Relaxed crystal structures

Ti2Os3Sb2 (R3m), relaxed in r2SCAN:
{"group": "R3m", "cell": {"a": 4.395, "c": 21.42}, "sites": [["Sb", "3a", 0, 0, 0], ["Os", "3a", 0, 0, 0.1299], ["Ti", "3a", 0, 0, 0.2536], ["Os", "3a", 0, 0, 0.3816], ["Sb", "3a", 0, 0, 0.5117], ["Os", "3a", 0, 0, 0.6353], ["Ti", "3a", 0, 0, 0.7617]]}

OsP2O (P21/m), relaxed in r2SCAN:
{"group": "P2_1/m", "cell": {"a": 5.728, "b": 3.688, "c": 5.868, "beta": 109.75}, "sites": [["Os", "2e", 0.2107, 0.25, 0.0311], ["P", "2e", 0.6523, 0.25, 0.1599], ["P", "2e", 0.8173, 0.25, 0.7362], ["O", "2e", 0.792, 0.25, 0.4569]]}

OsP2 (P21/m), no spin, relaxed in r2SCAN:
{"group": "P2_1/m", "cell": {"a": 5.756, "b": 3.687, "c": 4.923, "beta": 112.03}, "sites": [["Os", "2e", 0.206, 0.25, 0.0177], ["P", "2e", 0.66, 0.25, 0.2008], ["P", "2e", 0.8001, 0.25, 0.6808]]}

OsSb2 (I4/mcm), relaxed in r2SCAN:
{"group": "I4/mcm", "cell": {"a": 6.385, "c": 6.006}, "sites": [["Os", "4a", 0, 0, 0.25], ["Sb", "8h", 0.1641, 0.6641, 0]]}

OsSn2 (I4/mcm), relaxed in r2SCAN:
{"group": "I4/mcm", "cell": {"a": 6.531, "c": 5.577}, "sites": [["Os", "4a", 0, 0, 0.25], ["Sn", "8h", 0.158, 0.658, 0]]}
